Relaxed structures: HfZrTi2As2

Hydrostatic pressure was applied to HfZrTi2As2. The atoms and the lattice relaxed at each pressure.

HfZrTi2As2 (I4mm), relaxed in LDA (VASP):
{"group": "I4mm", "cell": {"a": 3.7, "c": 14.6}, "sites": [["As", "2a", 0, 0, 0.1914], ["As", "2a", 0, 0, 0.451], ["Hf", "2a", 0, 0, 0.0001], ["Ti", "4b", 0, 0.5, 0.3214], ["Zr", "2a", 0, 0, 0.6412]]}

HfZrTi2As2 (I4mm), relaxed in rMS-RPBEl (VASP):
{"group": "I4mm", "cell": {"a": 3.766, "c": 14.793}, "sites": [["As", "2a", 0, 0, 0.1911], ["As", "2a", 0, 0, 0.4514], ["Hf", "2a", 0, 0, 0], ["Ti", "4b", 0, 0.5, 0.3214], ["Zr", "2a", 0, 0, 0.6413]]}

HfZrTi2As2 (I4mm), relaxed in HSE06 (our DFT code):
{"group": "I4mm", "cell": {"a": 3.749, "c": 14.8}, "sites": [["As", "2a", 0, 0, 0.1921], ["As", "2a", 0, 0, 0.4503], ["Hf", "2a", 0, 0, 0.0007], ["Ti", "4b", 0, 0.5, 0.3213], ["Zr", "2a", 0, 0, 0.6409]]}

HfZrTi2As2 (I4mm), at 2.5 GPa, relaxed in r2SCAN (our DFT code):
{"group": "I4mm", "cell": {"a": 3.741, "c": 14.734}, "sites": [["As", "2a", 0, 0, 0.1914], ["As", "2a", 0, 0, 0.451], ["Hf", "2a", 0, 0, 0.0002], ["Ti", "4b", 0, 0.5, 0.3214], ["Zr", "2a", 0, 0, 0.6411]]}

HfZrTi2As2 (I4mm), at 2.5 GPa, relaxed in PBEsol (our DFT code):
{"group": "I4mm", "cell": {"a": 3.709, "c": 14.605}, "sites": [["As", "2a", 0, 0, 0.1914], ["As", "2a", 0, 0, 0.451], ["Hf", "2a", 0, 0, 0.0002], ["Ti", "4b", 0, 0.5, 0.3213], ["Zr", "2a", 0, 0, 0.6412]]}

HfZrTi2As2 (I4mm), at 2.5 GPa, relaxed in LDA (VASP):
{"group": "I4mm", "cell": {"a": 3.681, "c": 14.534}, "sites": [["As", "2a", 0, 0, 0.1913], ["As", "2a", 0, 0, 0.451], ["Hf", "2a", 0, 0, 0.0003], ["Ti", "4b", 0, 0.5, 0.3214], ["Zr", "2a", 0, 0, 0.641]]}

HfZrTi2As2 (I4mm), at 2.5 GPa, relaxed in rMS-RPBEl (VASP):
{"group": "I4mm", "cell": {"a": 3.744, "c": 14.715}, "sites": [["As", "2a", 0, 0, 0.191], ["As", "2a", 0, 0, 0.4514], ["Hf", "2a", 0, 0, 0.0001], ["Ti", "4b", 0, 0.5, 0.3214], ["Zr", "2a", 0, 0, 0.6411]]}

HfZrTi2As2 (I4mm), at 2.5 GPa, relaxed in HSE06 (our DFT code):
{"group": "I4mm", "cell": {"a": 3.729, "c": 14.725}, "sites": [["As", "2a", 0, 0, 0.192], ["As", "2a", 0, 0, 0.4503], ["Hf", "2a", 0, 0, 0.0008], ["Ti", "4b", 0, 0.5, 0.3213], ["Zr", "2a", 0, 0, 0.6408]]}

HfZrTi2As2 (I4mm), at 5 GPa, relaxed in r2SCAN (our DFT code):
{"group": "I4mm", "cell": {"a": 3.721, "c": 14.664}, "sites": [["As", "2a", 0, 0, 0.1913], ["As", "2a", 0, 0, 0.451], ["Hf", "2a", 0, 0, 0.0004], ["Ti", "4b", 0, 0.5, 0.3214], ["Zr", "2a", 0, 0, 0.641]]}

HfZrTi2As2 (I4mm), at 5 GPa, relaxed in PBEsol (our DFT code):
{"group": "I4mm", "cell": {"a": 3.69, "c": 14.539}, "sites": [["As", "2a", 0, 0, 0.1913], ["As", "2a", 0, 0, 0.451], ["Hf", "2a", 0, 0, 0.0004], ["Ti", "4b", 0, 0.5, 0.3213], ["Zr", "2a", 0, 0, 0.6411]]}

HfZrTi2As2 (I4mm), at 5 GPa, relaxed in LDA (VASP):
{"group": "I4mm", "cell": {"a": 3.663, "c": 14.472}, "sites": [["As", "2a", 0, 0, 0.1913], ["As", "2a", 0, 0, 0.4511], ["Hf", "2a", 0, 0, 0.0005], ["Ti", "4b", 0, 0.5, 0.3214], ["Zr", "2a", 0, 0, 0.6409]]}

HfZrTi2As2 (I4mm), at 5 GPa, relaxed in rMS-RPBEl (VASP):
{"group": "I4mm", "cell": {"a": 3.724, "c": 14.641}, "sites": [["As", "2a", 0, 0, 0.191], ["As", "2a", 0, 0, 0.4514], ["Hf", "2a", 0, 0, 0.0002], ["Ti", "4b", 0, 0.5, 0.3214], ["Zr", "2a", 0, 0, 0.6411]]}

HfZrTi2As2 (I4mm), at 5 GPa, relaxed in HSE06 (our DFT code):
{"group": "I4mm", "cell": {"a": 3.71, "c": 14.655}, "sites": [["As", "2a", 0, 0, 0.1919], ["As", "2a", 0, 0, 0.4504], ["Hf", "2a", 0, 0, 0.0009], ["Ti", "4b", 0, 0.5, 0.3213], ["Zr", "2a", 0, 0, 0.6407]]}

HfZrTi2As2 (I4mm), at 10 GPa, relaxed in r2SCAN (our DFT code):
{"group": "I4mm", "cell": {"a": 3.685, "c": 14.54}, "sites": [["As", "2a", 0, 0, 0.1913], ["As", "2a", 0, 0, 0.4511], ["Hf", "2a", 0, 0, 0.0006], ["Ti", "4b", 0, 0.5, 0.3214], ["Zr", "2a", 0, 0, 0.6408]]}

HfZrTi2As2 (I4mm), at 10 GPa, relaxed in PBEsol (our DFT code):
{"group": "I4mm", "cell": {"a": 3.654, "c": 14.42}, "sites": [["As", "2a", 0, 0, 0.1913], ["As", "2a", 0, 0, 0.451], ["Hf", "2a", 0, 0, 0.0007], ["Ti", "4b", 0, 0.5, 0.3213], ["Zr", "2a", 0, 0, 0.6409]]}

HfZrTi2As2 (I4mm), at 10 GPa, relaxed in LDA (VASP):
{"group": "I4mm", "cell": {"a": 3.63, "c": 14.359}, "sites": [["As", "2a", 0, 0, 0.1912], ["As", "2a", 0, 0, 0.4511], ["Hf", "2a", 0, 0, 0.0007], ["Ti", "4b", 0, 0.5, 0.3214], ["Zr", "2a", 0, 0, 0.6407]]}

HfZrTi2As2 (I4mm), at 10 GPa, relaxed in rMS-RPBEl (VASP):
{"group": "I4mm", "cell": {"a": 3.687, "c": 14.51}, "sites": [["As", "2a", 0, 0, 0.1909], ["As", "2a", 0, 0, 0.4515], ["Hf", "2a", 0, 0, 0.0004], ["Ti", "4b", 0, 0.5, 0.3214], ["Zr", "2a", 0, 0, 0.6408]]}

HfZrTi2As2 (I4mm), at 10 GPa, relaxed in HSE06 (our DFT code):
{"group": "I4mm", "cell": {"a": 3.675, "c": 14.53}, "sites": [["As", "2a", 0, 0, 0.1919], ["As", "2a", 0, 0, 0.4504], ["Hf", "2a", 0, 0, 0.0011], ["Ti", "4b", 0, 0.5, 0.3213], ["Zr", "2a", 0, 0, 0.6406]]}
